Relaxed structures from a DFT study of WO2Cl2 adsorbed on hydroxylated α-Al2O3(0001), with 15.3 bridging OH per nm²

They can include metastable forms and reference structures, such as a clean host or a free molecule. Learned potentials proposed many of the starting structures, and made any amorphous part.

The free adsorbate (2 Cl, 2 O and 1 W atoms), relaxed in r2SCAN+rVV10:
5
pbc="F F F"
W -0.047 0.071 0.013
O -0.258 1.35 -1.081
O -0.942 0.467 1.397
Cl 2.125 -0.078 0.558
Cl -0.878 -1.81 -0.887

A slab (49 Al, 2 Cl, 21 H, 86 O and 1 W atoms), relaxed in r2SCAN+rVV10 with the first 35 atoms held:
159
Lattice="12.5758 0 0 -6.2879 10.891 0 0 0 28" pbc="T T F"
Al 0.001 0 5
Al 8.085 1.556 5
Al 3.594 3.112 5
Al -0.897 4.668 5
Al 7.187 6.224 5
Al 2.696 7.78 5
Al -1.796 9.335 5
O 11.002 0.59 5.137
O 1.299 1.069 5.137
O 3.871 1.453 5.137
O 6.511 2.146 5.137
O 9.383 2.625 5.137
O -0.621 3.009 5.137
O 2.019 3.702 5.137
O 4.892 4.181 5.137
O 7.464 4.565 5.137
O -2.472 5.258 5.137
O 0.401 5.737 5.137
O 2.972 6.121 5.137
O 5.612 6.814 5.137
O -4.091 7.293 5.137
O -1.519 7.677 5.137
O 1.121 8.369 5.137
O 3.994 8.848 5.137
O 6.565 9.233 5.137
O -3.37 9.925 5.137
O -0.498 10.404 5.137
O 2.074 10.789 5.137
Al 5.391 1.038 6.002
Al 0.899 2.594 6.002
Al 8.984 4.149 6.002
Al 4.492 5.705 6.002
Al 0.001 7.261 6.002
Al -4.49 8.817 6.002
Al 3.594 10.373 6.002
Al 2.695 0.518 6.284
Al 10.78 2.072 6.28
Al 6.291 3.63 6.282
Al 1.798 5.187 6.28
Al -2.696 6.743 6.277
Al 5.391 8.299 6.283
Al 0.9 9.856 6.279
O 4.276 0.07 7.281
O 6.79 0.557 7.276
O 9.6 0.929 7.277
O -0.213 1.622 7.279
O 2.298 2.126 7.293
O 5.111 2.494 7.287
O 7.871 3.172 7.278
O 10.381 3.668 7.271
O 0.621 4.046 7.287
O 3.38 4.728 7.291
O 5.887 5.22 7.284
O 8.698 5.598 7.273
O -1.121 6.292 7.267
O 1.401 6.782 7.277
O 4.204 7.151 7.283
O 6.971 7.844 7.276
O -3.092 8.341 7.274
O -0.286 8.714 7.278
O 2.479 9.399 7.278
O 4.994 9.892 7.279
O -4.774 10.27 7.277
Al -0.911 4.668 8.137
Al 7.19 6.221 8.147
Al 0.004 0 8.155
Al 8.091 1.548 8.151
Al 3.605 3.11 8.163
Al 2.694 7.782 8.153
Al -1.802 9.34 8.152
Al 5.394 1.034 8.616
Al 0.9 2.594 8.62
Al 8.977 4.14 8.61
Al 4.497 5.704 8.618
Al -0.016 7.284 8.593
Al -4.492 8.817 8.612
Al 3.598 10.366 8.614
O 0.171 5.644 9.418
O 8.366 0.108 9.463
O 11.192 0.473 9.465
O 1.117 0.966 9.464
O 3.868 1.682 9.459
O 6.709 2.026 9.459
O 9.205 2.51 9.463
O -0.624 3.233 9.453
O 2.229 3.627 9.519
O 4.692 4.087 9.526
O 7.464 4.781 9.454
O -2.297 5.138 9.46
O 2.967 6.311 9.478
O 5.806 6.701 9.454
O 8.303 7.183 9.457
O -1.525 7.902 9.457
O 1.311 8.244 9.463
O 3.81 8.726 9.462
O 6.569 9.456 9.462
O -3.185 9.815 9.462
O -0.677 10.294 9.465
Al 1.696 5.221 10.285
Al 2.698 0.513 10.401
Al 10.787 2.064 10.39
Al 6.32 3.615 10.396
Al -2.696 6.737 10.386
Al 5.405 8.295 10.392
Al 0.91 9.836 10.392
Al 12.56 0.016 10.731
Al 8.077 1.558 10.724
Al -0.939 4.675 10.714
Al 7.175 6.242 10.712
Al 2.701 7.78 10.738
Al -1.815 9.35 10.721
Al 3.608 3.099 10.755
O 5.163 2.599 11.536
O 0.644 4.232 11.508
O 1.595 6.601 11.547
O 4.247 7.313 11.538
O 6.953 0.425 11.612
O 9.617 1.088 11.566
O -0.415 1.544 11.618
O 2.438 2.006 11.574
H 0.341 2.155 11.637
O 7.679 3.082 11.623
O -2.04 3.548 11.612
O 6.048 5.098 11.572
O 8.709 5.759 11.559
O -1.32 6.204 11.607
H -0.592 6.846 11.627
O 6.775 7.758 11.617
O -2.947 8.219 11.596
O -0.273 8.858 11.569
O 2.275 9.293 11.631
O 5.14 9.777 11.599
O -4.763 10.437 11.571
O -2.219 10.865 11.618
H 4.814 0.596 11.655
H 8.431 3.696 11.662
H 7.528 8.37 11.654
H 3.034 9.901 11.669
H 4.201 5.164 11.861
O 3.438 4.567 12.069
H 7.34 0.148 12.446
H 0.752 4.476 12.438
H 9.788 1.328 12.477
H 2.682 1.821 12.489
H 5.371 2.658 12.468
H -1.664 3.281 12.454
H 6.352 4.877 12.455
H 8.871 5.989 12.474
H 1.588 6.4 12.485
H 4.447 7.42 12.469
H -2.599 7.957 12.451
H -0.127 9.134 12.474
H 5.477 9.495 12.453
H -4.581 10.665 12.483
O 1.494 4.968 13.931
O 3.2 2.705 14.041
W 3.112 4.412 14.146
Cl 4.971 5.85 14.284
Cl 3.108 4.511 16.446

A slab (49 Al, 2 Cl, 21 H, 86 O and 1 W atoms), relaxed in r2SCAN+rVV10 with the first 35 atoms held:
159
Lattice="12.5758 0 0 -6.2879 10.891 0 0 0 28" pbc="T T F"
Al 0.001 0 5
Al 8.085 1.556 5
Al 3.594 3.112 5
Al -0.897 4.668 5
Al 7.187 6.224 5
Al 2.696 7.78 5
Al -1.796 9.335 5
O 11.002 0.59 5.137
O 1.299 1.069 5.137
O 3.871 1.453 5.137
O 6.511 2.146 5.137
O 9.383 2.625 5.137
O -0.621 3.009 5.137
O 2.019 3.702 5.137
O 4.892 4.181 5.137
O 7.464 4.565 5.137
O -2.472 5.258 5.137
O 0.401 5.737 5.137
O 2.972 6.121 5.137
O 5.612 6.814 5.137
O -4.091 7.293 5.137
O -1.519 7.677 5.137
O 1.121 8.369 5.137
O 3.994 8.848 5.137
O 6.565 9.233 5.137
O -3.37 9.925 5.137
O -0.498 10.404 5.137
O 2.074 10.789 5.137
Al 5.391 1.038 6.002
Al 0.899 2.594 6.002
Al 8.984 4.149 6.002
Al 4.492 5.705 6.002
Al 0.001 7.261 6.002
Al -4.49 8.817 6.002
Al 3.594 10.373 6.002
Al 2.698 0.518 6.282
Al 10.78 2.074 6.279
Al 6.286 3.632 6.278
Al 1.799 5.188 6.282
Al -2.694 6.745 6.278
Al 5.39 8.297 6.284
Al 0.899 9.852 6.281
O 4.279 0.062 7.278
O 6.789 0.556 7.274
O 9.603 0.935 7.29
O -0.213 1.616 7.288
O 2.294 2.109 7.286
O 5.105 2.486 7.277
O 7.862 3.18 7.27
O 10.382 3.669 7.275
O 0.613 4.04 7.279
O 3.377 4.731 7.279
O 5.889 5.228 7.276
O 8.695 5.602 7.277
O -1.114 6.287 7.274
O 1.401 6.781 7.278
O 4.208 7.157 7.276
O 6.97 7.849 7.28
O -3.092 8.336 7.274
O -0.281 8.709 7.277
O 2.481 9.403 7.28
O 4.991 9.906 7.294
O -4.771 10.275 7.286
Al 8.072 1.556 8.14
Al -0.898 4.671 8.141
Al 0.011 -0.001 8.161
Al 3.598 3.109 8.157
Al 7.179 6.228 8.153
Al 2.699 7.779 8.155
Al -1.792 9.328 8.151
Al 5.381 1.029 8.614
Al 0.907 2.592 8.614
Al 8.964 4.174 8.593
Al 4.49 5.702 8.614
Al 0.004 7.256 8.613
Al -4.487 8.814 8.616
Al 3.596 10.372 8.621
O 9.154 2.534 9.426
O 8.367 0.125 9.467
O 11.207 0.522 9.522
O 1.094 0.98 9.524
O 3.866 1.669 9.463
O 6.686 2.026 9.465
O -0.621 3.199 9.465
O 2.21 3.584 9.466
O 4.707 4.069 9.464
O 7.457 4.789 9.459
O -2.281 5.135 9.452
O 0.22 5.615 9.455
O 2.974 6.342 9.463
O 5.797 6.701 9.462
O 8.304 7.182 9.463
O -1.515 7.888 9.46
O 1.309 8.252 9.466
O 3.809 8.741 9.461
O 6.557 9.461 9.453
O -3.171 9.807 9.452
O -0.673 10.29 9.462
Al 10.684 2.116 10.28
Al 2.718 0.501 10.4
Al 6.285 3.628 10.391
Al 1.812 5.179 10.394
Al -2.684 6.727 10.392
Al 5.392 8.288 10.402
Al 0.904 9.842 10.393
Al 8.042 1.565 10.719
Al 3.574 3.12 10.733
Al -0.895 4.674 10.71
Al 7.171 6.242 10.724
Al 2.676 7.792 10.729
Al -1.807 9.339 10.722
Al -6.269 10.874 10.751
O 9.632 1.131 11.547
O -2.007 3.499 11.532
O 0.643 4.19 11.542
O 5.124 9.784 11.546
O -4.719 10.371 11.522
O 6.946 0.435 11.618
O 2.452 1.985 11.611
O 5.12 2.648 11.563
O 7.667 3.092 11.616
H 8.401 3.729 11.633
O 3.179 4.647 11.624
O 6.038 5.109 11.598
O 8.713 5.744 11.563
O -1.316 6.177 11.621
O 1.544 6.659 11.602
O 4.216 7.323 11.571
O 6.762 7.755 11.617
O -2.93 8.203 11.601
O -0.266 8.867 11.565
O 2.278 9.319 11.621
H 3.038 9.926 11.642
O -2.203 10.862 11.616
H 4.835 0.586 11.659
H 3.935 5.257 11.654
H -0.564 6.792 11.666
H 7.494 8.392 11.663
H 0.522 2.096 11.86
O -0.187 1.446 12.094
H 9.715 1.455 12.446
H -1.743 3.343 12.447
H -4.505 10.526 12.45
H 7.322 0.152 12.455
H 2.755 1.687 12.474
H 5.282 2.861 12.482
H 0.756 4.405 12.469
H 6.384 4.848 12.454
H 8.88 5.997 12.471
H 1.896 6.384 12.451
H 4.407 7.543 12.483
H -2.577 7.95 12.456
H -0.106 9.102 12.479
H 5.234 9.655 12.494
O 1.599 0.612 14.011
O 5.201 10.671 14.036
W -0.033 1.119 14.18
Cl -0.712 3.393 14.311
Cl -0.038 1.219 16.48
